Relaxed structures from a DFT study of one Bi atom on free-standing graphene with a 21.8° tilt boundary of pentagons and heptagons

They can include metastable forms and reference structures, such as a clean host or a free molecule. Learned potentials proposed many of the starting structures, and made any amorphous part.

A slab (BiC96, net moment 1 μB), relaxed in r2SCAN+rVV10:
97
Lattice="13.051 0 0 0 19.346 0 0 0 14" pbc="T T F"
C 1.512 0.001 5.243
C 2.899 0.001 5.243
C 8.037 0.001 5.225
C 9.424 0.001 5.19
C 5.104 0.719 5.249
C 11.63 0.719 5.2
C 3.75 1.105 5.248
C 10.276 1.106 5.194
C 0.958 1.386 5.247
C 7.483 1.385 5.246
C 12.616 1.712 5.234
C 9.79 2.376 5.233
C 9.79 16.972 5.232
C 12.616 17.636 5.232
C 0.958 17.962 5.247
C 7.483 17.962 5.246
C 3.75 18.242 5.247
C 10.275 18.242 5.193
C 5.104 18.629 5.249
C 11.63 18.629 5.199
C 6.09 1.711 5.258
C 3.265 2.376 5.262
C 1.851 2.519 5.263
C 8.376 2.519 5.252
C 5.616 3.084 5.273
C 12.141 3.084 5.257
C 4.222 3.412 5.277
C 10.747 3.411 5.261
C 1.391 3.867 5.279
C 7.917 3.867 5.279
C 0.008 4.16 5.281
C 6.533 4.16 5.287
C 3.75 4.736 5.295
C 10.275 4.736 5.289
C 2.327 4.938 5.296
C 8.853 4.938 5.294
C 6.069 5.514 5.304
C 12.595 5.514 5.301
C 4.686 5.808 5.308
C 11.211 5.807 5.306
C 1.855 6.263 5.314
C 8.38 6.263 5.315
C 0.461 6.59 5.316
C 6.987 6.59 5.318
C 4.226 7.156 5.323
C 10.752 7.155 5.323
C 2.812 7.299 5.328
C 9.338 7.299 5.33
C 6.512 7.963 5.331
C 13.038 7.963 5.329
C 5.119 8.289 5.33
C 11.645 8.289 5.33
C 2.327 8.569 5.343
C 8.852 8.569 5.346
C 0.973 8.956 5.341
C 7.498 8.956 5.344
C 3.178 9.674 5.346
C 4.565 9.674 5.337
C 9.704 9.674 5.349
C 11.09 9.674 5.338
C 0.973 10.392 5.34
C 7.498 10.392 5.343
C 2.327 10.778 5.343
C 8.852 10.778 5.346
C 5.119 11.059 5.33
C 11.645 11.059 5.33
C 6.512 11.384 5.33
C 13.038 11.384 5.329
C 2.812 12.049 5.327
C 9.338 12.049 5.329
C 4.226 12.192 5.322
C 10.752 12.192 5.322
C 0.461 12.757 5.315
C 6.987 12.757 5.317
C 1.855 13.085 5.313
C 8.38 13.085 5.314
C 4.686 13.54 5.307
C 11.211 13.54 5.304
C 6.069 13.833 5.303
C 12.595 13.833 5.3
C 2.327 14.41 5.295
C 8.853 14.41 5.293
C 3.75 14.611 5.293
C 10.275 14.611 5.288
C 0.008 15.188 5.279
C 6.533 15.188 5.286
C 1.391 15.481 5.278
C 7.917 15.481 5.278
C 4.222 15.936 5.276
C 10.747 15.936 5.259
C 5.616 16.264 5.272
C 12.141 16.264 5.256
C 1.851 16.829 5.262
C 8.376 16.829 5.251
C 3.265 16.972 5.261
C 6.09 17.637 5.257
Bi 10.915 19.313 8.81

A slab (BiC96), relaxed in r2SCAN+rVV10:
97
Lattice="13.051 0 0 0 19.346 0 0 0 14" pbc="T T F"
C 2.329 8.561 5.441
C 8.854 8.562 5.434
C 0.974 8.948 5.444
C 7.5 8.949 5.44
C 3.179 9.665 5.421
C 4.566 9.665 5.448
C 9.705 9.667 5.423
C 0.975 10.385 5.429
C 7.501 10.387 5.434
C 2.326 10.77 5.416
C 8.853 10.774 5.426
C 2.813 12.041 5.447
C 1.856 6.257 5.547
C 8.382 6.256 5.527
C 0.462 6.583 5.533
C 6.988 6.583 5.523
C 4.227 7.149 5.514
C 10.752 7.148 5.503
C 2.813 7.291 5.498
C 9.338 7.291 5.483
C 6.515 7.956 5.482
C 13.04 7.956 5.486
C 5.119 8.282 5.482
C 11.644 8.282 5.48
C 11.091 9.666 5.451
C 5.122 11.052 5.457
C 11.647 11.055 5.467
C 6.513 11.379 5.461
C 13.038 11.379 5.46
C 9.339 12.045 5.472
C 4.227 12.186 5.465
C 10.754 12.19 5.49
C 0.462 12.751 5.488
C 6.988 12.753 5.495
C 1.857 13.077 5.484
C 8.382 13.082 5.513
C 4.686 13.533 5.504
C 11.213 13.536 5.544
C 6.07 13.829 5.525
C 12.595 13.827 5.543
C 2.332 14.4 5.531
C 3.748 14.604 5.535
C 7.919 3.858 5.626
C 0.009 4.156 5.637
C 6.533 4.153 5.62
C 3.751 4.732 5.618
C 10.276 4.731 5.596
C 2.328 4.933 5.612
C 8.854 4.929 5.583
C 6.071 5.506 5.572
C 12.596 5.507 5.574
C 4.686 5.8 5.568
C 11.21 5.799 5.555
C 8.853 14.407 5.587
C 10.276 14.612 5.614
C 0.011 15.181 5.602
C 6.533 15.183 5.583
C 1.394 15.474 5.587
C 7.917 15.478 5.625
C 4.221 15.93 5.593
C 5.614 16.258 5.619
C 1.854 16.816 5.637
C 3.264 16.962 5.644
C 5.102 0.717 5.743
C 7.486 1.373 5.713
C 6.087 1.703 5.705
C 3.265 2.373 5.728
C 9.792 2.371 5.724
C 1.852 2.515 5.721
C 8.378 2.51 5.686
C 5.615 3.078 5.67
C 12.142 3.078 5.693
C 4.222 3.406 5.675
C 10.746 3.402 5.67
C 1.393 3.863 5.661
C 10.745 15.93 5.73
C 12.148 16.258 5.713
C 8.375 16.825 5.721
C 6.085 17.631 5.682
C 0.953 17.95 5.717
C 7.48 17.961 5.73
C 3.75 18.235 5.718
C 5.097 18.617 5.719
C 1.512 0.001 5.764
C 3.75 1.101 5.765
C 10.277 1.098 5.841
C 0.961 1.38 5.761
C 12.615 1.713 5.78
C 9.783 16.965 5.826
C 12.635 17.615 5.802
C 2.897 19.341 5.763
C 8.03 19.339 5.777
C 11.628 0.73 5.898
C 9.424 19.337 5.889
C 10.257 18.232 5.991
C 11.643 18.622 6.098
Bi 11.774 18.666 8.584

A slab (BiC96, net moment 1 μB), relaxed in r2SCAN+rVV10:
97
Lattice="13.051 0 0 0 19.346 0 0 0 14" pbc="T T F"
C 2.316 8.567 5.422
C 8.841 8.568 5.435
C 0.963 8.954 5.434
C 7.486 8.954 5.444
C 3.167 9.674 5.411
C 9.692 9.674 5.424
C 0.963 10.394 5.433
C 7.486 10.393 5.444
C 2.316 10.781 5.421
C 8.841 10.78 5.434
C 0.451 6.588 5.542
C 6.974 6.586 5.547
C 4.214 7.15 5.515
C 10.741 7.154 5.52
C 2.801 7.295 5.488
C 9.326 7.297 5.498
C 6.501 7.961 5.492
C 13.028 7.962 5.487
C 5.107 8.286 5.487
C 11.633 8.288 5.489
C 4.553 9.674 5.454
C 11.079 9.674 5.459
C 5.107 11.062 5.486
C 11.633 11.059 5.488
C 6.501 11.387 5.491
C 13.028 11.386 5.486
C 2.801 12.053 5.486
C 9.326 12.051 5.496
C 4.214 12.198 5.513
C 10.741 12.194 5.518
C 0.451 12.759 5.54
C 6.974 12.762 5.545
C 1.846 13.088 5.55
C 10.264 4.736 5.648
C 2.319 4.935 5.644
C 8.842 4.937 5.638
C 6.058 5.51 5.61
C 12.584 5.514 5.604
C 4.673 5.8 5.588
C 11.2 5.806 5.586
C 1.846 6.26 5.552
C 8.37 6.26 5.558
C 8.37 13.087 5.556
C 4.673 13.548 5.586
C 11.2 13.541 5.584
C 6.058 13.838 5.608
C 12.584 13.834 5.602
C 2.319 14.413 5.642
C 8.842 14.411 5.636
C 10.264 14.612 5.646
C 10.735 3.412 5.739
C 1.382 3.866 5.722
C 7.906 3.865 5.709
C 6.523 4.156 5.698
C 13.048 4.16 5.688
C 3.739 4.729 5.658
C 3.739 14.619 5.656
C 6.523 15.192 5.696
C 13.048 15.188 5.686
C 1.382 15.482 5.72
C 7.906 15.483 5.707
C 10.735 15.935 5.737
C 12.603 1.719 5.848
C 9.78 2.375 5.821
C 8.366 2.518 5.793
C 5.607 3.079 5.8
C 12.129 3.088 5.758
C 4.21 3.403 5.787
C 4.21 15.945 5.785
C 5.607 16.268 5.798
C 12.129 16.26 5.755
C 8.366 16.829 5.791
C 9.78 16.972 5.819
C 12.603 17.628 5.846
C 8.028 0.001 5.893
C 9.412 0.001 5.936
C 11.62 0.719 5.923
C 10.266 1.107 5.921
C 0.937 1.406 5.914
C 7.47 1.386 5.853
C 6.08 1.713 5.892
C 3.261 2.376 5.94
C 1.84 2.522 5.86
C 1.84 16.826 5.858
C 3.261 16.972 5.939
C 6.08 17.635 5.891
C 0.937 17.941 5.913
C 7.47 17.962 5.852
C 10.266 18.241 5.92
C 11.62 18.629 5.922
C 1.463 0.001 6.146
C 5.09 0.721 6.052
C 5.09 18.627 6.052
C 3.75 1.119 6.161
C 3.75 18.229 6.161
C 2.894 0.001 6.327
Bi 1.926 0 8.589

A slab (BiC96, net moment 1 μB), relaxed in r2SCAN+rVV10:
97
Lattice="13.051 0 0 0 19.346 0 0 0 14" pbc="T T F"
C 1.511 0 5.221
C 2.897 0 5.217
C 8.037 0 5.223
C 9.423 0 5.193
C 5.103 0.718 5.229
C 11.628 0.718 5.191
C 3.749 1.104 5.223
C 10.275 1.104 5.193
C 0.957 1.385 5.228
C 7.482 1.384 5.241
C 6.089 1.71 5.247
C 12.614 1.711 5.219
C 3.264 2.375 5.245
C 9.789 2.375 5.232
C 1.85 2.518 5.248
C 1.85 16.827 5.25
C 3.264 16.971 5.246
C 9.789 16.971 5.234
C 6.089 17.635 5.248
C 12.614 17.634 5.22
C 0.957 17.96 5.229
C 7.482 17.961 5.242
C 3.749 18.241 5.223
C 10.275 18.241 5.194
C 5.103 18.628 5.229
C 11.628 18.627 5.191
C 8.375 2.518 5.251
C 5.615 3.083 5.268
C 12.14 3.083 5.25
C 4.221 3.41 5.271
C 10.746 3.41 5.259
C 1.39 3.866 5.276
C 7.916 3.866 5.283
C 0.007 4.159 5.281
C 6.532 4.159 5.292
C 3.749 4.735 5.301
C 10.274 4.735 5.298
C 2.326 4.937 5.303
C 8.852 4.937 5.306
C 6.068 5.513 5.32
C 12.593 5.513 5.314
C 4.684 5.806 5.325
C 11.21 5.806 5.322
C 1.854 6.262 5.335
C 8.379 6.262 5.339
C 0.46 6.589 5.339
C 6.986 6.589 5.344
C 0.46 12.756 5.341
C 6.986 12.756 5.345
C 1.854 13.084 5.337
C 8.379 13.084 5.34
C 4.684 13.539 5.327
C 11.21 13.539 5.323
C 6.068 13.832 5.322
C 12.593 13.832 5.315
C 2.326 14.408 5.305
C 8.852 14.409 5.308
C 3.749 14.61 5.302
C 10.274 14.61 5.299
C 0.007 15.186 5.282
C 6.532 15.187 5.293
C 1.39 15.479 5.278
C 7.916 15.48 5.285
C 4.221 15.935 5.272
C 10.746 15.935 5.261
C 5.615 16.262 5.27
C 12.14 16.262 5.252
C 8.375 16.828 5.253
C 4.225 7.154 5.352
C 10.751 7.154 5.351
C 2.811 7.298 5.361
C 9.336 7.298 5.363
C 6.511 7.962 5.366
C 13.037 7.962 5.363
C 5.118 8.288 5.365
C 11.643 8.288 5.364
C 2.325 8.568 5.387
C 8.851 8.568 5.39
C 0.972 8.955 5.383
C 7.497 8.955 5.386
C 3.177 9.673 5.392
C 4.564 9.673 5.378
C 9.703 9.673 5.393
C 11.089 9.673 5.377
C 0.972 10.391 5.384
C 7.497 10.391 5.387
C 2.325 10.777 5.388
C 8.851 10.777 5.39
C 5.118 11.058 5.366
C 11.643 11.058 5.364
C 6.511 11.383 5.367
C 13.037 11.383 5.363
C 2.811 12.048 5.362
C 9.336 12.048 5.364
C 4.225 12.191 5.353
C 10.751 12.191 5.353
Bi 12.195 0 8.809

A slab (C96), relaxed in r2SCAN+rVV10:
96
Lattice="13.051 0 0 0 19.346 0 0 0 14" pbc="T T F"
C 1.512 0.001 6.97
C 2.899 0.001 6.963
C 8.038 0.001 6.971
C 9.424 0.001 6.965
C 5.104 0.719 6.967
C 11.63 0.719 6.968
C 3.75 1.105 6.965
C 10.276 1.105 6.966
C 0.958 1.386 6.975
C 7.483 1.386 6.976
C 6.09 1.711 6.975
C 12.615 1.711 6.976
C 3.265 2.376 6.976
C 9.79 2.376 6.977
C 1.851 2.519 6.98
C 8.376 2.519 6.98
C 5.616 3.084 6.984
C 12.141 3.084 6.984
C 4.222 3.412 6.985
C 10.748 3.412 6.986
C 1.391 3.867 6.991
C 7.917 3.867 6.991
C 0.008 4.16 6.994
C 6.533 4.16 6.994
C 3.75 4.737 6.998
C 10.275 4.737 6.998
C 2.327 4.938 7
C 8.853 4.938 7
C 6.069 5.515 7.005
C 12.595 5.515 7.005
C 4.686 5.808 7.008
C 11.211 5.808 7.008
C 1.855 6.263 7.013
C 8.38 6.263 7.013
C 0.461 6.59 7.015
C 6.987 6.59 7.015
C 4.226 7.156 7.019
C 10.752 7.156 7.019
C 2.812 7.299 7.023
C 9.338 7.299 7.023
C 6.512 7.963 7.024
C 13.038 7.963 7.024
C 5.119 8.289 7.024
C 11.645 8.289 7.024
C 2.327 8.569 7.035
C 8.852 8.569 7.034
C 0.973 8.956 7.033
C 7.498 8.956 7.033
C 3.178 9.674 7.037
C 4.565 9.674 7.03
C 9.704 9.674 7.037
C 11.09 9.674 7.03
C 0.973 10.392 7.033
C 7.498 10.392 7.033
C 2.327 10.778 7.035
C 8.852 10.778 7.035
C 5.119 11.059 7.025
C 11.645 11.059 7.025
C 6.512 11.384 7.025
C 13.038 11.384 7.025
C 2.812 12.049 7.024
C 9.338 12.049 7.024
C 4.226 12.192 7.02
C 10.752 12.192 7.02
C 0.461 12.757 7.016
C 6.987 12.757 7.016
C 1.855 13.085 7.014
C 8.38 13.085 7.014
C 4.686 13.54 7.009
C 11.211 13.54 7.009
C 6.069 13.833 7.006
C 12.595 13.833 7.006
C 2.327 14.41 7.002
C 8.853 14.41 7.002
C 3.75 14.611 7
C 10.275 14.611 7
C 0.008 15.188 6.995
C 6.533 15.188 6.995
C 1.391 15.481 6.992
C 7.917 15.481 6.993
C 4.222 15.936 6.987
C 10.748 15.936 6.987
C 5.616 16.264 6.985
C 12.141 16.264 6.985
C 1.851 16.829 6.981
C 8.376 16.829 6.982
C 3.265 16.972 6.977
C 9.79 16.972 6.978
C 6.09 17.636 6.976
C 12.615 17.636 6.976
C 0.958 17.962 6.976
C 7.483 17.962 6.976
C 3.75 18.242 6.965
C 10.276 18.242 6.967
C 5.104 18.629 6.967
C 11.63 18.629 6.968
